Relaxed crystal structures

Cu2CoO4 (C2/m), relaxed in r2SCAN+U:
{"group": "C2/m", "cell": {"a": 9.824, "b": 2.922, "c": 5.036, "beta": 103.36}, "sites": [["Co", "2a", 0, 0, 0], ["Cu", "4i", 0.2383, 0, 0.7412], ["O", "4i", 0.631, 0, 0.8904], ["O", "4i", 0.8533, 0, 0.6487]]}
